Relaxed point defects in Cs2PbTe2 (Ibam)

Each is one defect in a periodic cell, named by the atoms that it adds and removes. Nearby atoms may have rearranged, and its site needn't be the most stable one. Unless it was free, the lattice is the bulk crystal's, which may come from another functional.

Sb in place of one Te atom (Cs20Pb10SbTe19, charge +1), relaxed in r2SCAN:
50
Lattice="4.153 -7.8824 11.8122 4.153 7.8824 11.8122 -12.459 -7.8824 3.9374" pbc="T T T"
Pb -0.13 -0.209 2.085
Cs -2.647 -2.512 3.97
Cs -6.8 -5.539 4.067
Pb -0.155 0.103 5.806
Te 1.68 1.572 7.705
Cs -1.504 -5.671 7.802
Te -1.588 -1.766 7.755
Cs 2.633 -2.337 7.945
Te -5.688 -6.12 7.957
Cs -9.5 -5.701 7.964
Cs -5.531 -2.242 7.965
Te -10.776 -9.617 8.218
Pb -4.109 -7.999 9.873
Pb -0.109 0.05 9.856
Cs 1.124 -5.652 11.406
Te 1.523 -1.742 11.742
Te -5.973 -9.643 11.825
Cs -6.831 -5.616 11.837
Cs 2.703 2.159 11.828
Te -2.588 -6.14 11.893
Cs -2.764 -2.279 11.896
Te -1.903 1.726 11.927
Te 2.32 5.953 11.917
Te -6.571 -1.743 12.082
Te 4.019 -4.964 13.669
Pb -4.167 -8.001 13.833
Pb -0.109 -0.015 13.811
Cs -6.989 -10.002 15.702
Te -5.892 -6.194 15.749
Te 1.793 1.622 15.741
Cs -1.786 -5.471 15.773
Cs 2.873 -2.104 15.755
Te -1.899 -1.686 15.799
Te -2.258 -9.582 15.869
Cs -5.702 -2.418 15.867
Sb -6.651 -14.333 16.023
Pb 0.012 -0.101 17.736
Pb -4.139 -7.952 17.786
Te -2.438 -6.101 19.649
Te 1.781 -1.868 19.626
Te 6.517 1.692 19.58
Cs -6.788 -5.628 19.722
Cs 5.607 -2.369 19.748
Cs -2.753 -2.254 19.77
Te -5.74 -9.692 19.857
Cs 1.337 -5.629 19.966
Pb -4.067 -7.911 21.736
Cs -1.612 -5.6 23.692
Cs 2.666 -2.329 23.717
Pb -4.345 -7.978 25.68

Sb in place of one Te atom (Cs20Pb10SbTe19, charge +3, atomic moments summing to 1 μB), loosely relaxed in r2SCAN:
50
Lattice="4.153 -7.8824 11.8122 4.153 7.8824 11.8122 -12.459 -7.8824 3.9374" pbc="T T T"
Pb 0.278 0.037 1.931
Cs -2.553 -2.293 3.92
Sb -9.747 -6.761 3.95
Cs -6.283 -5.002 3.958
Pb -0.014 0.048 5.913
Te -5.583 -6.137 7.726
Te -10.984 -9.792 7.826
Cs -5.58 -2.199 7.84
Cs -1.491 -5.545 7.851
Cs 2.707 -2.315 7.929
Te -1.764 -1.639 7.859
Te 1.736 1.69 7.9
Cs -9.505 -5.679 8.028
Pb -4.126 -7.945 9.828
Pb 0.04 -0.066 9.873
Cs -2.951 -2.175 11.742
Te -5.88 -9.735 11.773
Te -2.611 -6.025 11.799
Cs -6.873 -5.746 11.838
Cs 1.207 -5.657 11.783
Te 2.61 6.326 11.81
Te -6.828 -1.823 11.903
Te -1.43 1.805 11.94
Cs 2.557 2.244 11.877
Te 1.613 -1.759 12.054
Pb -4.202 -7.913 13.764
Pb -0.277 -0.209 13.882
Te 2.675 -6.069 15.482
Te -2.118 -9.2 15.677
Cs -1.255 -5.489 15.717
Cs -6.243 -2.955 15.729
Cs 3.009 -2.193 15.743
Te -3.462 -0.589 15.733
Te 1.504 1.501 15.745
Cs -6.935 -10.365 15.762
Te -6.2 -6.625 15.823
Cs 5.465 2.058 15.807
Pb -0.203 -0.242 17.64
Pb -4.073 -7.842 17.718
Te 1.799 -1.599 19.487
Te -5.644 -9.712 19.723
Te -2.354 -6.025 19.681
Cs 1.533 -5.493 19.708
Cs 5.67 -2.304 19.688
Cs -2.945 -2.208 19.726
Te 6.637 1.686 19.875
Pb -4.095 -7.803 21.646
Cs -1.197 -5.652 23.502
Cs 2.811 -2.122 23.558
Pb -3.937 -7.78 25.622

Sb in place of one Te atom (Cs20Pb10SbTe19, charge +2, atomic moments summing to 0.5 μB), relaxed in r2SCAN:
50
Lattice="4.153 -7.8824 11.8122 4.153 7.8824 11.8122 -12.459 -7.8824 3.9374" pbc="T T T"
Pb -0.184 -0.209 2.09
Cs -6.722 -5.503 4.038
Cs -2.634 -2.505 3.983
Sb -10.771 -6.476 4.269
Pb -0.179 0.127 5.831
Te -1.554 -1.788 7.744
Te 1.69 1.533 7.721
Cs -1.529 -5.691 7.824
Te -5.708 -6.124 7.938
Cs -5.498 -2.261 7.911
Cs 2.629 -2.35 7.922
Cs -9.477 -5.688 8.046
Te -10.825 -9.58 8.158
Pb -4.142 -7.996 9.87
Pb -0.097 0.011 9.872
Cs 1.044 -5.646 11.454
Te 2.374 6.05 11.689
Te -5.982 -9.65 11.845
Cs -6.83 -5.651 11.85
Te 1.539 -1.775 11.767
Cs 2.699 2.161 11.817
Te -2.653 -6.113 11.877
Cs -2.8 -2.255 11.916
Te -1.87 1.722 11.905
Te -6.65 -1.766 12.158
Te 4.068 -4.958 13.631
Pb -4.164 -8.004 13.833
Pb -0.1 -0.028 13.813
Cs -6.994 -9.956 15.679
Te 1.781 1.65 15.729
Te -5.885 -6.212 15.779
Cs -1.798 -5.464 15.776
Cs 2.865 -2.076 15.755
Te -1.909 -1.674 15.799
Te -2.222 -9.556 15.865
Cs -5.684 -2.466 15.923
Pb 0.007 -0.092 17.73
Pb -4.124 -7.962 17.783
Te 1.772 -1.845 19.638
Te -2.475 -6.115 19.713
Cs -6.796 -5.64 19.733
Cs 5.578 -2.42 19.691
Te 6.536 1.603 19.694
Cs -2.754 -2.243 19.768
Te -5.744 -9.69 19.855
Cs 1.337 -5.618 19.962
Pb -4.071 -7.95 21.732
Cs -1.56 -5.587 23.635
Cs 2.65 -2.321 23.672
Pb -4.251 -7.9 25.681

Sb in place of one Te atom (Cs48Pb24SbTe47, charge -1), relaxed in r2SCAN:
120
Lattice="12.459 -7.8824 -11.8122 -12.459 -7.8824 -11.8122 8.306 15.7649 -7.8748" pbc="T T T"
Pb 8.24 -0.074 -29.579
Cs 5.683 -2.195 -27.62
Cs 10.952 2.228 -27.64
Te 6.588 1.814 -27.463
Pb 4.148 -7.9 -25.576
Pb 8.328 -0.002 -25.608
Cs 1.45 -10.272 -23.625
Te 2.409 -6.13 -23.615
Cs 6.869 -5.596 -23.621
Cs 2.751 -2.269 -23.633
Te 6.579 -1.755 -23.601
Te 1.741 1.75 -23.621
Te 10.064 1.755 -23.605
Cs 5.618 2.263 -23.643
Cs 13.91 2.268 -23.637
Pb 4.153 -7.89 -21.658
Pb 0.003 -0.016 -21.662
Pb 8.314 0.014 -21.658
Cs -1.435 -10.152 -19.687
Te 2.426 -9.638 -19.692
Te -2.413 -6.116 -19.674
Te 5.887 -6.121 -19.69
Cs 1.446 -5.617 -19.688
Cs 9.764 -5.611 -19.679
Cs -2.714 -2.273 -19.688
Cs 5.62 -2.261 -19.702
Te 1.759 -1.764 -19.693
Te 10.05 -1.74 -19.684
Te -1.736 1.719 -19.688
Te 14.862 1.72 -19.673
Te 6.574 1.766 -19.667
Cs 2.727 2.27 -19.691
Cs 11.027 2.277 -19.689
Cs -1.437 5.603 -19.691
Cs 6.858 5.618 -19.687
Cs 15.131 5.586 -19.686
Te 18.886 6.016 -19.678
Te 2.445 6.131 -19.684
Te 10.706 6.133 -19.683
Pb -4.155 -7.881 -17.708
Pb 4.153 -7.876 -17.718
Pb 0.01 -0.012 -17.719
Pb 8.318 0.007 -17.715
Pb 4.16 7.898 -17.719
Pb 12.462 7.88 -17.715
Te 10.729 -6.071 -15.855
Cs 1.444 -10.166 -15.76
Cs -6.884 -10.141 -15.751
Te 5.887 -9.629 -15.753
Te -5.915 -6.137 -15.753
Cs 2.72 -2.275 -15.753
Te -1.739 -1.762 -15.752
Te 6.563 -1.746 -15.752
Te 1.755 1.75 -15.757
Cs 5.603 2.274 -15.751
Cs 9.748 5.615 -15.754
Te 5.898 6.129 -15.751
Te 2.409 9.637 -15.759
Te 10.711 9.633 -15.764
Te -2.416 -9.624 -15.734
Te 2.402 -6.126 -15.745
Cs -1.446 -5.616 -15.743
Cs 6.924 -5.618 -15.75
Cs -5.604 -2.297 -15.735
Cs 11.034 -2.275 -15.746
Te 14.892 -1.772 -15.747
Te -6.57 1.745 -15.72
Te 10.055 1.767 -15.745
Cs -2.698 2.335 -15.75
Cs 13.92 2.26 -15.741
Cs 1.457 5.619 -15.745
Te -2.332 6.137 -15.692
Te 14.196 6.129 -15.732
Cs 15.232 10.145 -15.75
Cs 6.857 10.166 -15.745
Pb -4.155 -7.86 -13.776
Pb 4.148 -7.881 -13.783
Pb 0.002 0.001 -13.789
Pb 8.305 0.009 -13.782
Pb 4.149 7.88 -13.786
Pb 12.453 7.888 -13.783
Sb -10.939 -6.292 -11.821
Te -2.392 -6.127 -11.809
Te 5.881 -6.126 -11.816
Cs -7.023 -5.676 -11.813
Cs 1.445 -5.611 -11.81
Cs 9.786 -5.633 -11.801
Cs -2.711 -2.28 -11.803
Cs 5.607 -2.273 -11.811
Te -6.582 -1.798 -11.803
Te 1.746 -1.761 -11.835
Te 10.034 -1.736 -11.809
Te -1.736 1.749 -11.822
Te 6.564 1.763 -11.815
Cs 2.713 2.273 -11.81
Cs 11.03 2.263 -11.807
Cs -1.44 5.619 -11.835
Cs 6.86 5.611 -11.812
Te 2.43 6.122 -11.801
Te 10.718 6.114 -11.82
Te 5.885 9.63 -11.826
Cs 9.749 10.192 -11.815
Pb 0.01 -0.003 -9.847
Pb 8.307 0.015 -9.839
Pb 4.16 7.88 -9.841
Cs -5.579 -2.28 -7.871
Te -1.736 -1.759 -7.904
Te 6.579 -1.751 -7.877
Te 1.75 1.75 -7.895
Cs 5.584 2.266 -7.852
Cs 1.448 5.59 -7.858
Te 5.894 6.115 -7.877
Cs 6.852 10.147 -7.869
Cs 2.703 -2.264 -7.849
Pb 0.003 -0.008 -5.894
Pb 4.169 7.874 -5.892
Te 1.792 -1.763 -3.99
Cs -2.625 -2.201 -3.865
Cs 2.634 2.213 -3.87
Pb -0.084 -0.076 -1.918
